Relaxed structures from a DFT study of gaseous W(vinyl)Cl5; name: pentachloro(vinyl)tungsten

They can include metastable forms and fragments. An ion may have rearranged or come apart. Learned potentials proposed many of the starting structures.

The neutral form of W(vinyl)Cl5 (2 C, 5 Cl, 3 H and 1 W atoms, singlet), relaxed in ωB97X-D3(BJ):
11
pbc="F F F"
W -0.414 0.534 0.97
C 0.886 -0.811 -1.649
C -0.054 -0.608 -0.748
H 1.832 -0.282 -1.601
H 0.742 -1.513 -2.465
H -1.006 -1.158 -0.822
Cl 1.736 1.255 0.457
Cl -0.108 2.009 2.688
Cl 0.304 -1.324 2.05
Cl -2.524 -0.065 1.607
Cl -1.395 1.963 -0.487

The cation of W(vinyl)Cl5 (2 C, 5 Cl, 3 H and 1 W atoms, charge +1, doublet), relaxed in ωB97X-D3(BJ):
11
pbc="F F F"
W 0.051 0.347 1.92
C 0.409 -0.4 -2.351
C -0.562 -0.333 -1.465
H 1.142 0.387 -2.479
H 0.473 -1.272 -2.992
H -1.346 -1.054 -1.284
Cl 2.006 0.067 0.957
Cl -0.507 2.432 2.378
Cl 0.695 -0.209 3.953
Cl -1.639 -1.059 1.803
Cl -0.721 1.093 -0.44

The anion of W(vinyl)Cl5 (2 C, 5 Cl, 3 H and 1 W atoms, charge -1, doublet), relaxed in ωB97X-D3(BJ):
11
pbc="F F F"
W -0.226 0.543 0.96
C 0.758 -0.995 -1.535
C -0.298 -0.492 -0.9
H 1.772 -0.835 -1.18
H 0.648 -1.6 -2.436
H -1.286 -0.681 -1.319
Cl 1.879 1.435 0.47
Cl -0.505 2.116 2.729
Cl 0.831 -1.152 2.09
Cl -2.269 -0.468 1.507
Cl -1.304 2.128 -0.386

The neutral form of W(vinyl)Cl4 (2 C, 4 Cl, 3 H and 1 W atoms, doublet), relaxed in ωB97X-D3(BJ):
10
pbc="F F F"
W 0.22 -0.288 1.162
C -0.405 0.736 -1.555
C 0.098 -0.302 -0.881
H -0.659 0.643 -2.609
H -0.6 1.694 -1.089
H 0.26 -1.246 -1.395
Cl -1.704 0.18 2.2
Cl -0.303 -2.531 1.058
Cl 2.256 -0.821 1.938
Cl 0.836 1.935 1.172

The cation of W(vinyl)Cl4 (2 C, 4 Cl, 3 H and 1 W atoms, charge +1, singlet), relaxed in ωB97X-D3(BJ):
10
pbc="F F F"
W 0.49 0.057 1.137
C -0.925 -0.301 -1.478
C 0.163 0.205 -0.895
H -1.631 -0.954 -0.977
H -1.156 -0.039 -2.507
H 0.823 0.875 -1.437
Cl -1.219 0.341 2.485
Cl 0.072 -2.111 0.862
Cl 2.519 -0.319 1.879
Cl 0.862 2.245 0.931

The anion of W(vinyl)Cl4 (2 C, 4 Cl, 3 H and 1 W atoms, charge -1, triplet), relaxed in ωB97X-D3(BJ):
10
pbc="F F F"
W 0.871 -0.692 0.478
C -1.427 0.74 -0.81
C -0.397 0.889 0.027
H -1.753 -0.241 -1.142
H -1.973 1.597 -1.205
H -0.107 1.896 0.324
Cl 2.669 0.896 0.356
Cl 1.73 -1.819 -1.337
Cl 1.334 -1.021 2.705
Cl -0.947 -2.246 0.604
